Relaxed point defects in Bi4Ti3O12 (I-43d)

Each is one defect in a periodic cell, named by the atoms that it adds and removes. Nearby atoms may have rearranged, and its site needn't be the most stable one. Unless it was free, the lattice is the bulk crystal's, which may come from another functional.

One O vacancy (Bi16O47Ti12), relaxed in r2SCAN:
75
Lattice="0 0 -10.7944 0 10.7944 0 10.7944 10.7944 -10.7944" pbc="T T T"
O 10.091 17.597 -19.253
O 10.034 14.843 -18.533
Ti 10.782 13.487 -17.623
O 7.741 16.973 -17.577
O 7.343 10.415 -17.531
Bi 9.832 17.161 -17.168
O 9.463 19.258 -16.906
O 9.54 12.628 -16.668
Ti 8.095 9.431 -16.204
O 6.802 12.787 -15.848
O 6.77 8.45 -15.454
Bi 4.426 9.793 -15.216
Bi 6.372 17.148 -15.221
O 8.84 10.41 -14.876
Ti 5.434 13.479 -14.868
O 8.473 16.912 -14.837
Bi 9.093 12.494 -14.514
O 10.449 14.842 -14.308
O 4.747 12.146 -13.855
O 6.13 14.833 -13.883
Ti 9.463 16.158 -13.521
O 6.15 6.755 -13.129
O 4.652 9.41 -13.127
O 10.417 17.489 -12.745
Bi 9.06 9.083 -12.504
O 2.391 11.531 -12.262
O 8.825 11.195 -12.18
O 8.472 15.402 -12.201
O 1.923 5.031 -12.105
Ti 5.395 8.086 -12.147
Bi 4.42 11.778 -11.765
Bi 6.365 15.227 -11.787
O 6.732 13.129 -11.543
O 3.998 13.857 -11.536
O 4.062 7.347 -11.165
O 6.726 8.84 -11.173
Ti 2.669 4.052 -10.776
Ti 8.085 12.165 -10.824
O 1.328 7.432 -10.418
O 9.443 19.663 -10.402
O 9.345 13.211 -10.056
O 1.309 3.186 -9.967
Bi 9.829 15.286 -9.862
O 3.469 5.052 -9.478
O 7.37 11.178 -9.48
O 7.73 15.568 -9.473
Bi 0.781 1.11 -9.397
Ti 0 8.174 -9.418
O 2.959 11.649 -9.242
Bi 3.649 7.139 -9.076
Bi 7.081 9.084 -9.075
O 4.989 9.533 -8.91
O 5.747 6.789 -8.808
O 0.686 9.489 -8.359
Ti 4.014 10.816 -8.062
Ti 6.752 16.241 -8.113
O 5.814 14.859 -7.39
O 5.033 12.132 -7.309
Bi 7.131 12.51 -7.161
Bi 3.733 14.439 -7.174
O 3.471 5.741 -6.737
O 3.075 10.004 -6.724
Bi 0.992 9.75 -6.236
O 1.374 7.686 -6.099
O 1.364 3.253 -5.832
Ti 2.736 6.694 -5.391
O 4.085 14.182 -5.066
O 4.053 7.687 -4.633
O 1.989 5.668 -4.115
O 2.316 9.985 -4.029
Bi 1.737 3.584 -3.707
O 0.385 1.303 -3.478
Ti 1.347 10.766 -2.685
O 0.362 9.421 -1.955
Bi 1.707 7.129 -1.707
